Relaxed structures from a DFT study of these cases:
- C on Si's site with added H near the interface of SiO2 on the polar faces of 4H-SiC
- C on Si's site near the interface of SiO2 on the polar faces of 4H-SiC

They can include metastable forms and reference structures, such as a clean host or a free molecule. Learned potentials proposed many of the starting structures, and made any amorphous part.

A periodic cell (C91H8O63Si120), relaxed in r2SCAN:
282
Lattice="11.0972 0 0 -0.4268 11.089 0 -0.8096 0.6209 25.9901" pbc="T T T"
C 4.051 4.627 0.493
C 4.923 1.625 0.638
C 3.161 7.618 0.617
C 7.951 1.033 0.727
C 1.876 2.374 0.749
C 0.963 5.293 0.718
C 6.148 6.855 0.691
C 8.266 9.02 0.692
C 2.309 10.552 0.748
C 10.842 0.103 0.754
C 10.003 3.043 0.774
C 7.023 3.882 0.768
C 9.175 6.059 0.803
C 0.174 8.281 0.793
C 5.295 9.808 0.773
Si 3.616 2.89 1.223
Si 2.745 5.846 1.16
Si 6.586 2.167 1.338
Si 5.728 5.122 1.284
Si 7.844 7.314 1.342
Si 4.868 8.078 1.323
Si 1.887 8.81 1.333
Si 7.024 10.313 1.261
Si 1.451 0.653 1.369
Si 0.596 3.571 1.372
Si 8.728 4.31 1.379
Si -0.234 6.577 1.425
Si 9.974 9.491 1.367
Si 4.024 11.034 1.352
Si 9.624 1.356 1.484
C 2.742 5.837 3.116
C 1.46 0.66 3.25
C 6.586 2.144 3.227
C 3.611 2.89 3.152
C 5.72 5.105 3.186
C 7.867 7.312 3.225
C 4.87 8.065 3.208
C 1.896 8.798 3.224
C 9.991 9.513 3.249
C 7.025 10.304 3.183
C 4.027 11.028 3.232
C 9.593 1.38 3.32
C 0.61 3.602 3.251
C 8.727 4.35 3.252
C -0.231 6.565 3.279
Si 3.177 1.17 3.847
Si 5.301 3.381 3.832
Si 2.332 4.118 3.809
Si 7.43 5.589 3.847
Si 4.44 6.335 3.816
Si 1.487 7.064 3.843
Si 6.583 8.564 3.83
Si 6.163 0.421 3.853
Si 0.203 1.888 3.908
Si 8.29 2.627 3.88
Si 10.436 4.838 3.882
Si 9.573 7.797 3.881
Si 3.598 9.299 3.858
Si 0.609 10.018 3.872
Si 8.718 10.743 3.89
C 6.163 0.411 5.748
C 5.305 3.377 5.733
C 2.336 4.118 5.72
C 7.434 5.593 5.741
C 4.446 6.339 5.722
C 1.482 7.066 5.74
C 6.582 8.56 5.733
C 3.178 1.164 5.752
C 0.195 1.89 5.782
C 8.29 2.629 5.762
C 10.435 4.844 5.762
C 9.575 7.802 5.765
C 3.599 9.296 5.755
C 0.61 10.022 5.768
C 8.716 10.749 5.773
Si 1.475 0.661 6.395
Si 9.574 1.392 6.374
Si 6.578 2.135 6.366
Si 3.605 2.887 6.376
Si 0.633 3.622 6.369
Si 8.721 4.36 6.369
Si 5.722 5.108 6.356
Si 2.754 5.837 6.373
Si -0.228 6.573 6.371
Si 7.857 7.324 6.364
Si 4.877 8.061 6.373
Si 1.897 8.791 6.383
Si 9.999 9.524 6.399
Si 7.008 10.271 6.39
Si 4.03 11.017 6.387
C 9.574 1.392 8.246
C 6.574 2.128 8.248
C 0.638 3.622 8.245
C 8.725 4.362 8.249
C 5.72 5.111 8.239
C 7.855 7.334 8.245
C 1.474 0.663 8.285
C 3.607 2.881 8.273
C 2.75 5.835 8.267
C -0.227 6.579 8.25
C 4.88 8.061 8.276
C 1.895 8.793 8.27
C 9.997 9.529 8.291
C 7.01 10.279 8.289
C 4.03 11.013 8.289
Si 10.034 3.109 8.841
Si 6.986 3.86 8.833
Si 7.871 0.926 8.893
Si 4.876 1.65 8.931
Si 1.904 2.396 8.916
Si 4.027 4.604 8.91
Si 1.043 5.34 8.9
Si 9.148 6.12 8.851
Si 6.164 6.826 8.902
Si 3.17 7.56 8.912
Si 0.192 8.296 8.908
Si 8.282 9.04 8.92
Si 5.307 9.781 8.929
Si 2.324 10.512 8.917
Si -0.668 11.264 8.901
C 10.046 3.098 10.7
C 6.98 3.851 10.682
C 9.136 6.134 10.712
C 7.88 0.939 10.802
C 1.903 2.4 10.822
C 4.033 4.602 10.814
C 1.036 5.332 10.799
C 6.165 6.826 10.798
C 3.166 7.558 10.801
C 0.184 8.293 10.799
C 2.322 10.512 10.805
C -0.672 11.271 10.792
C 4.876 1.647 10.854
C 8.271 9.051 10.852
C 5.321 9.786 10.862
Si 8.724 4.355 11.112
Si 1.472 0.666 11.41
Si 9.595 1.433 11.435
Si 6.596 2.173 11.434
Si 0.6 3.615 11.446
Si 5.765 5.089 11.398
Si 2.745 5.83 11.436
Si -0.261 6.553 11.403
Si 10.01 9.541 11.394
Si 7.023 10.32 11.385
Si 3.595 2.895 11.493
Si 7.846 7.304 11.496
Si 4.869 8.035 11.459
Si 1.891 8.792 11.462
Si 4.008 10.996 11.481
C 8.742 4.295 12.834
O 7.115 10.625 13.174
C 1.473 0.659 13.266
C 5.819 5.051 13.279
C 2.742 5.802 13.319
C -0.255 6.502 13.293
C 4.712 7.952 13.29
C 1.844 8.803 13.335
C 9.963 9.553 13.253
C 9.596 1.442 13.42
C 6.62 2.165 13.364
C 0.557 3.6 13.395
C 7.96 7.184 13.425
C 4.035 10.975 13.377
C 3.575 2.901 13.458
Si 7.648 5.373 13.838
Si 6.138 0.451 13.94
Si 8.362 2.849 13.887
Si 10.202 4.766 13.85
Si 4.486 6.232 13.879
Si 1.44 7.057 13.9
Si 9.664 7.781 13.87
Si 0.596 10.03 13.901
Si 8.76 10.804 13.907
Si 3.166 1.125 13.952
Si 0.24 1.866 13.996
Si 5.34 3.392 13.957
Si 2.227 4.169 14.033
Si 3.625 9.189 14.156
C 5.457 8.711 14.381
Si 6.971 8.048 14.829
C 8.738 4.343 15.163
H 1.29 7.038 15.347
O 6.187 0.445 15.534
O 4.608 6.049 15.521
O 9.811 8.009 15.497
O 0.58 10.238 15.544
O 8.655 10.544 15.517
O 2.967 0.976 15.584
O 5.508 3.572 15.594
O 0.456 1.685 15.661
O 1.968 4.442 15.653
O 3.065 8.887 15.717
Si 8.638 8.985 16.104
Si 1.532 0.536 16.228
H 8.721 4.37 16.249
Si 5.119 4.859 16.501
Si 6.248 0.73 17.117
H 10.438 1.807 17.11
Si 2.362 5.06 17.108
O 2.385 6.671 17.19
Si 2.984 8.185 17.168
O 7.468 1.76 17.324
O 3.842 4.477 17.419
O 6.224 5.282 17.603
O 4.9 1.431 17.701
O 8.861 8.995 17.69
O 4.489 8.154 17.774
O 6.068 10.355 17.78
O 1.254 11.473 17.826
O 10.037 1.534 17.949
O 2.018 9.022 18.17
O 1.461 4.469 18.319
Si 8.624 2.151 18.383
O 8.729 3.777 18.486
Si 5.563 9.033 18.583
O 8.982 6.495 18.674
Si 8.421 8.006 18.898
O 6.803 8.055 18.931
Si 1.468 10.312 18.969
Si 4.578 2.188 19.112
Si 5.88 5.024 19.208
O 3.014 2.556 19.305
O 5.516 3.458 19.369
Si 8.717 5.084 19.448
Si 1.879 3.643 19.661
H 4.824 5.9 19.706
O 0.046 10.079 19.689
O 8.178 1.452 19.774
O 4.89 9.534 19.951
O 7.232 5.242 20.076
O 5.02 1.127 20.241
O 0.531 2.94 20.23
O 2.527 10.659 20.17
O 9.023 8.613 20.258
O 9.813 4.856 20.609
Si 4.087 10.742 20.644
Si 10.067 9.707 20.831
O 2.419 4.632 20.863
Si 8.656 1.177 21.288
Si -0.521 3.594 21.292
O 9.227 10.989 21.349
O 9.499 2.491 21.74
O 1.051 6.699 21.741
O -0.255 9.015 22.074
O 7.332 0.952 22.21
Si 1.646 5.244 22.159
O 4.533 10.652 22.2
O 0.397 4.226 22.491
Si 0.187 7.629 22.748
Si 5.614 11.516 23.06
O 9.961 6.782 23.191
O 2.531 5.504 23.491
O 5.196 1.55 23.824
O 1.135 7.91 24.038
O 8.822 4.454 24.093
O 4.106 3.693 24.217
O 9.757 2.025 24.312
O 5.074 5.983 24.303
O 3.928 8.176 24.26
O 6.67 8.239 24.272
O 2.381 10.112 24.325
O 8.702 10.367 24.328
O 6.155 10.647 24.297
O -0.01 11.228 24.324
O 2.604 1.583 24.362
Si 9.584 5.869 24.463
Si 3.672 5.17 24.596
Si 4.061 2.197 24.745
Si 5.313 7.506 24.813
Si 2.433 8.556 24.757
Si 7.308 9.663 24.829
Si 1.489 11.313 24.895
Si 9.624 11.618 24.88
Si 8.788 3.115 25.037
O 7.433 2.135 25.316
O -0.099 5.657 25.277
O 8.545 6.76 25.344
H 0.984 3.005 25.644
H 6.245 4.49 25.663
H -0.654 8.856 25.688
H 4.454 10.441 25.67
